Relaxed point defects in Cd4BeTe5 (I-4)

Each is one defect in a periodic cell, named by the atoms that it adds and removes. Nearby atoms may have rearranged, and its site needn't be the most stable one. Unless it was free, the lattice is the bulk crystal's, which may come from another functional.

As in place of one Te atom (AsBe5Cd20Te24, charge +1), relaxed in r2SCAN+rVV10:
50
Lattice="0 9.9766 0 -9.9766 0 0 -4.9883 4.9883 15.9059" pbc="T T T"
Be -0.033 9.963 0.003
Cd -2.091 3.968 0.076
Te -8.222 0.915 1.438
Te -1.835 9.078 1.409
Te -10.034 5.115 1.64
Te -5.884 6.753 1.72
Te -4.173 3.124 1.782
Cd -6.687 9.12 2.883
Cd -2.928 0.998 3.166
Cd -8.97 3.036 3.167
Be -5.036 4.951 3.172
Cd -10.959 7.2 3.352
Te -3.189 5.802 4.496
Te -6.882 4.248 4.613
Te -10.868 1.901 4.893
Te -4.992 10.005 4.862
As -9.577 8.137 5.394
Be -9.774 10.197 6.2
Cd -6.066 2.2 6.328
Cd -2.038 4.021 6.343
Cd -3.992 7.782 6.278
Cd -8.042 6.201 6.361
Te -11.425 8.662 7.297
Te -8.07 10.856 7.762
Te -9.907 4.836 7.982
Te -4.107 3.204 8.089
Te -5.863 6.799 8.109
Be -4.98 5.001 9.531
Cd -10.896 6.92 9.544
Cd -7.069 8.902 9.514
Cd -8.84 12.823 9.586
Cd -13.069 11.35 9.884
Te -13.126 5.876 10.919
Te -6.767 4.132 10.977
Te -5.038 9.917 11.179
Te -9.096 8.142 11.316
Te -10.783 11.784 11.341
Be -9.98 9.93 12.749
Cd -12.031 13.963 12.72
Cd -7.883 6.024 12.752
Cd -13.923 7.848 12.761
Cd -6.028 12.051 12.765
Te -11.814 9.095 14.134
Te -8.152 10.803 14.131
Te -9.963 4.975 14.325
Te -5.867 6.833 14.549
Te -14.08 13.169 14.488
Cd -11.035 7.041 15.891
Cd -12.968 10.984 15.874
Cd -8.933 12.851 15.884

As in place of one Te atom (AsBe10Cd40Te49, charge -1), relaxed in r2SCAN+rVV10:
100
Lattice="-9.9766 9.9766 6.3624 4.9883 14.965 3.1812 -9.9766 0 -12.7248" pbc="T T T"
Be -9.983 0.014 -12.709
Te -10.001 5.051 -11.08
Cd -8.947 2.957 -9.54
Be -14.954 5.003 -9.524
Cd -7.278 8.889 -9.353
Cd -10.818 7.181 -9.338
Te -13.116 5.882 -8.162
Te -6.841 4.183 -8.11
Te -6.819 14.094 -8.132
Te -5.017 9.969 -7.975
Te -14.96 9.989 -7.945
Te -10.838 11.788 -7.757
As -9.136 8.229 -7.705
Cd -8.005 6.261 -6.492
Cd -6.028 2.122 -6.38
Cd -13.928 7.889 -6.364
Be -9.921 9.872 -6.447
Cd -6.001 12.04 -6.36
Cd -15.986 12.072 -6.355
Cd -12.054 13.924 -6.37
Cd -3.998 7.92 -6.349
Cd -7.895 15.997 -6.347
Te -11.784 9.1 -4.978
Te -8.15 10.834 -4.978
Te -11.802 19.091 -4.956
Te -18.134 10.87 -4.949
Te -9.948 5.013 -4.796
Te -9.982 14.968 -4.764
Te -4.12 3.174 -4.577
Te -5.897 6.798 -4.602
Te -4.116 13.15 -4.571
Te -14.095 13.157 -4.569
Te -5.858 16.812 -4.571
Te -15.864 16.842 -4.524
Cd -2.909 1.044 -3.167
Be -4.998 5.008 -3.186
Cd -10.997 7.064 -3.202
Cd -7.06 8.947 -3.196
Cd -12.877 10.988 -3.203
Cd -2.909 11.007 -3.164
Cd -8.944 12.863 -3.201
Be -14.989 14.984 -3.17
Be -4.989 14.978 -3.174
Cd -11.001 17.053 -3.173
Cd -7.065 18.976 -3.171
Cd -12.903 20.974 -3.16
Te -6.815 4.13 -1.774
Te -3.171 5.876 -1.78
Te -6.817 14.097 -1.779
Te -3.16 15.849 -1.775
Te -13.149 15.856 -1.772
Te -14.964 9.998 -1.587
Te -4.994 9.976 -1.583
Te -0.875 1.851 -1.38
Te -9.108 8.161 -1.4
Te -10.851 11.806 -1.397
Te -0.873 11.812 -1.385
Te -9.102 18.142 -1.391
Te -10.851 21.79 -1.393
Cd -2.065 4.012 0.029
Cd -7.897 6.029 0.015
Cd -3.937 7.915 0.026
Be -9.979 9.981 0.008
Be -0.002 9.985 0.029
Cd -6.005 12.064 0.004
Cd -12.063 13.951 -0.005
Cd -2.081 13.955 0.011
Cd -7.893 15.999 0.007
Cd -3.975 17.906 -0.015
Be -9.98 19.964 0.012
Cd -12.057 23.932 0.009
Te -11.802 9.113 1.415
Te -1.797 9.078 1.437
Te 1.832 10.824 1.428
Te -8.153 10.863 1.41
Te -11.807 19.088 1.407
Te -8.152 20.841 1.409
Te -9.981 14.973 1.59
Te 0 14.976 1.603
Te -5.857 6.827 1.795
Te -4.115 13.148 1.798
Te -5.856 16.805 1.788
Cd -7.069 8.966 3.2
Cd -2.887 10.993 3.182
Cd -8.951 12.903 3.194
Cd 1.018 12.872 3.176
Be -4.987 14.979 3.194
Cd -10.998 17.058 3.19
Cd -1.026 17.062 3.191
Cd -7.078 18.94 3.196
Cd -8.962 22.878 3.189
Te -6.818 14.121 4.599
Te -3.166 15.855 4.599
Te -4.99 19.963 4.78
Te -9.105 18.132 4.982
Te 0.874 18.141 4.972
Cd -7.899 15.997 6.422
Cd -3.993 17.879 6.399
Cd -6.038 22.03 6.388
Te -4.122 23.131 8.153

As in place of one Te atom (AsBe10Cd40Te49, atomic moments summing to 0.6 μB), relaxed in r2SCAN+rVV10:
100
Lattice="-9.9766 9.9766 6.3624 4.9883 14.965 3.1812 -9.9766 0 -12.7248" pbc="T T T"
Be -9.987 0.018 -12.708
Te -9.99 5.054 -11.078
Cd -8.945 2.955 -9.532
Be -14.943 5.014 -9.539
Cd -10.812 7.203 -9.396
Cd -7.28 8.871 -9.413
Te -13.086 5.902 -8.156
Te -6.837 4.185 -8.105
Te -6.822 14.097 -8.134
Te -5.046 9.952 -7.967
Te -14.963 9.99 -7.946
Te -10.842 11.791 -7.757
As -9.115 8.233 -7.674
Cd -7.987 6.245 -6.47
Cd -6.027 2.119 -6.377
Cd -13.953 7.89 -6.363
Be -9.965 9.881 -6.433
Cd -6.015 12.049 -6.362
Cd -15.988 12.075 -6.356
Cd -12.059 13.926 -6.369
Cd -3.993 7.907 -6.349
Cd -7.897 15.998 -6.347
Te -11.806 9.094 -4.969
Te -8.161 10.818 -4.986
Te -18.136 10.877 -4.952
Te -11.781 19.101 -4.949
Te -9.946 5.015 -4.794
Te -9.98 14.962 -4.769
Te -4.117 3.175 -4.578
Te -5.891 6.8 -4.591
Te -4.121 13.148 -4.579
Te -14.097 13.16 -4.57
Te -5.86 16.811 -4.572
Te -15.856 16.838 -4.534
Cd -2.91 1.05 -3.165
Be -4.997 5 -3.181
Cd -10.997 7.061 -3.192
Cd -7.066 8.949 -3.186
Cd -12.878 11 -3.197
Cd -2.911 11.012 -3.166
Cd -8.951 12.861 -3.202
Be -14.989 14.983 -3.169
Be -4.995 14.976 -3.177
Cd -10.995 17.044 -3.177
Cd -7.063 18.966 -3.171
Cd -12.925 20.97 -3.171
Te -6.813 4.129 -1.771
Te -3.164 5.879 -1.779
Te -6.82 14.092 -1.785
Te -3.162 15.846 -1.78
Te -13.144 15.854 -1.775
Te -14.964 9.998 -1.589
Te -4.991 9.976 -1.582
Te -0.871 1.856 -1.38
Te -9.11 8.163 -1.395
Te -10.848 11.806 -1.397
Te -0.875 11.818 -1.39
Te -9.098 18.14 -1.394
Te -10.875 21.784 -1.392
Cd -2.066 4.009 0.025
Cd -7.899 6.028 0.011
Cd -3.946 7.909 0.024
Be -9.985 9.983 0.012
Be -0.007 9.991 0.017
Cd -6.011 12.066 0.004
Cd -12.061 13.948 -0.006
Cd -2.083 13.959 0.011
Cd -7.893 15.992 0.005
Cd -3.967 17.901 -0.017
Be -9.987 19.959 0.003
Cd -12.062 23.944 0.007
Te -11.808 9.116 1.42
Te -1.803 9.1 1.433
Te 1.826 10.828 1.425
Te -8.156 10.865 1.409
Te -11.812 19.09 1.405
Te -8.158 20.84 1.406
Te -9.978 14.971 1.587
Te 0.002 14.976 1.6
Te -5.86 6.833 1.796
Te -4.12 13.154 1.791
Te -5.854 16.808 1.781
Cd -7.075 8.974 3.197
Cd -2.9 11.012 3.185
Cd -8.951 12.906 3.192
Cd 1.015 12.879 3.177
Be -4.989 14.983 3.19
Cd -10.995 17.053 3.181
Cd -1.024 17.059 3.188
Cd -7.077 18.937 3.19
Cd -8.962 22.883 3.188
Te -6.815 14.123 4.596
Te -3.163 15.855 4.596
Te -4.987 19.963 4.781
Te -9.107 18.139 4.975
Te 0.88 18.146 4.972
Cd -7.903 16 6.404
Cd -3.98 17.881 6.388
Cd -6.031 22.032 6.381
Te -4.126 23.133 8.155
